Relaxed crystal structures

BeSe (P63mc), relaxed in r2SCAN+rVV10:
{"group": "P6_3mc", "cell": {"a": 3.637, "c": 5.995}, "sites": [["Be", "2b", "1/3", "2/3", 0], ["Se", "2b", "1/3", "2/3", 0.3738]]}
